Relaxed surfaces of HfZrO4 (Pban)

Miller indices refer to the conventional cell with roughly a = 5.2 Å, b = 5.1 Å, c = 5.1 Å. A slab's termination, or an adsorbate's site, needn't be the most stable one. Unless it was free, the lattice is the bulk crystal's, which may come from another functional.

A (100) slab (4 Hf, 16 O and 4 Zr atoms), relaxed in r2SCAN with the first 8 atoms held:
24
Lattice="5.0765 0 0 0 5.0752 0 0 0 24.8726" pbc="T T F"
Hf 2.538 0 11.132
Zr 0 2.538 11.132
O 3.791 1.266 12.157
O 1.285 3.809 12.157
O 1.253 1.266 12.715
O 3.824 3.809 12.715
Hf 0 0 13.74
Zr 2.538 2.538 13.74
O 1.249 1.251 7.552
O 3.827 3.825 7.552
Zr 2.538 2.538 8.443
Hf 0 0 8.533
O 3.792 1.289 9.421
O 1.284 3.786 9.421
O 1.236 1.221 10.161
O 3.84 3.854 10.161
O 3.774 1.221 14.711
O 1.302 3.854 14.711
O 1.254 1.289 15.452
O 3.822 3.786 15.452
Hf 2.538 0 16.34
Zr 0 2.538 16.43
O 3.787 1.251 17.32
O 1.289 3.825 17.32

A (111) slab (8 Hf, 32 O and 8 Zr atoms), relaxed in r2SCAN:
48
Lattice="7.1783 0 0 3.59 6.331 0 0 0 25.6871" pbc="T T F"
O 5.089 1.005 7.477
O 1.797 1.125 7.657
O 3.622 4.723 7.713
O 7.137 4.552 7.82
Hf 5.357 5.525 8.398
Zr 8.996 5.557 8.397
Hf 3.631 2.122 8.503
Zr 7.307 2.406 8.559
O 5.373 3.08 9.081
O 1.892 3.26 9.059
O 7.053 0.479 9.317
O 3.566 0.348 9.403
O 5.271 5.297 10.428
O 8.98 5.332 10.537
O 7.253 2.622 10.716
O 3.575 2.5 10.784
Zr 5.387 3.423 11.317
Hf 9.035 3.465 11.347
Hf 7.168 0.189 11.362
Zr 3.629 0.244 11.457
O 5.432 1.159 11.949
O 1.76 1.052 11.98
O 3.599 4.663 12.242
O 7.134 4.678 12.267
O 1.836 3.237 13.42
O 5.371 3.252 13.445
O 7.126 0.425 13.738
O 3.62 0.532 13.707
Zr 1.751 1.34 14.23
Hf 5.39 1.395 14.325
Hf 7.113 4.45 14.34
Zr 3.583 4.492 14.37
O 5.395 5.415 14.903
O 8.895 5.293 14.972
O 7.168 2.583 15.15
O 3.699 2.618 15.259
O 1.814 1.236 16.284
O 5.505 1.105 16.37
O 7.078 4.654 16.629
O 3.597 4.835 16.606
Zr 8.841 5.509 17.128
Hf 5.339 5.793 17.184
Hf 3.613 2.39 17.29
Zr 7.152 2.358 17.29
O 9.011 3.363 17.867
O 3.583 0.459 18.03
O 5.348 3.192 17.974
O 7.469 0.579 18.211

A (201) slab (10 Hf, 40 O and 10 Zr atoms), relaxed in r2SCAN with the first 24 atoms held:
60
Lattice="5.0765 0 0 0 11.4119 0 0 0 26.1007" pbc="T T F"
O 1.253 3.725 10.976
O 1.285 9.431 10.976
Hf 0 2.131 11.309
Hf 2.538 7.837 11.309
O 1.253 0.537 11.643
O 1.285 6.243 11.643
O 3.791 0.282 12.139
O 3.824 5.988 12.139
Zr 2.538 4.388 12.469
Zr 0 10.094 12.469
O 3.824 2.788 12.799
O 3.791 8.494 12.799
O 1.285 2.533 13.296
O 1.253 8.239 13.296
Hf 2.538 0.939 13.629
Hf 0 6.645 13.629
O 1.253 5.051 13.962
O 1.285 10.757 13.962
O 3.791 4.796 14.458
O 3.824 10.502 14.458
Zr 0 3.196 14.789
Zr 2.538 8.902 14.789
O 3.791 1.597 15.119
O 3.824 7.303 15.119
O 3.628 2.373 7.408
O 3.987 8.079 7.408
Zr 4.766 0.928 8.128
Zr 2.848 6.634 8.128
O 3.996 5.044 8.271
O 3.618 10.75 8.271
O 1.508 4.922 8.615
O 1.03 10.628 8.615
Hf 2.724 3.319 8.922
Hf 4.89 9.025 8.922
O 1.209 1.848 9.156
O 1.329 7.554 9.156
O 3.756 1.409 9.849
O 3.858 7.115 9.849
Zr 0.127 5.406 10.053
Zr 2.411 11.112 10.053
O 3.857 3.884 10.512
O 3.758 9.59 10.512
O 1.208 1.448 15.571
O 1.331 7.154 15.571
Hf 2.656 5.666 16.029
Hf 4.959 11.372 16.029
O 1.397 3.935 16.244
O 1.142 9.641 16.244
O 3.992 3.373 16.952
O 3.623 9.079 16.952
Zr 2.38 1.993 17.184
Zr 0.159 7.699 17.184
O 3.541 0.312 17.447
O 4.074 6.018 17.447
O 1.046 0.302 17.805
O 1.492 6.008 17.805
Hf 0.372 4.391 17.925
Hf 2.166 10.097 17.925
O 1.506 2.978 18.695
O 1.032 8.684 18.695

A (210) slab (10 Hf, 40 O and 10 Zr atoms), relaxed in r2SCAN with the first 24 atoms held:
60
Lattice="5.0752 0 0 0 11.4141 0 0 0 26.1162" pbc="T T F"
O 3.809 5.412 10.994
O 3.809 11.148 10.979
Hf 0 1.317 11.318
Zr 2.538 7.024 11.318
O 3.809 8.635 11.643
O 3.809 2.899 11.658
O 1.266 3.183 12.139
O 1.266 8.861 12.154
Hf 0 4.766 12.478
Zr 2.538 10.473 12.478
O 1.266 0.671 12.802
O 1.266 6.349 12.817
O 3.809 0.896 13.314
O 3.809 6.632 13.299
Zr 2.538 2.508 13.638
Hf 0 8.215 13.638
O 3.809 4.12 13.962
O 3.809 9.798 13.977
O 1.266 4.346 14.473
O 1.266 10.082 14.459
Hf 0 0.25 14.798
Zr 2.538 5.957 14.798
O 1.266 1.833 15.137
O 1.266 7.569 15.122
O 1.421 1.094 7.412
O 1.036 6.785 7.416
Zr 2.187 8.216 8.142
Hf 0.314 2.534 8.176
O 1.463 4.125 8.294
O 1.047 9.817 8.282
O 4.052 4.207 8.627
O 3.547 9.895 8.645
Zr 2.345 0.126 8.911
Hf 0.167 5.831 8.94
O 3.875 1.597 9.153
O 3.665 7.24 9.168
O 1.311 2.049 9.858
O 1.15 7.757 9.861
Zr 2.66 3.76 10.067
Hf 4.945 9.477 10.065
O 1.32 5.278 10.527
O 1.202 10.975 10.523
O 3.874 2.006 15.593
O 3.755 7.703 15.59
Zr 2.416 9.221 16.05
Hf 0.13 3.504 16.051
O 3.925 5.224 16.256
O 3.764 10.932 16.258
O 1.41 5.741 16.948
O 1.201 11.384 16.964
Zr 2.73 1.441 17.205
Hf 4.909 7.15 17.176
O 1.529 3.086 17.471
O 1.023 8.774 17.49
O 4.029 3.164 17.834
O 3.613 8.856 17.822
Hf 4.761 10.447 17.94
Zr 2.889 4.765 17.974
O 3.654 0.473 18.704
O 4.039 6.196 18.7
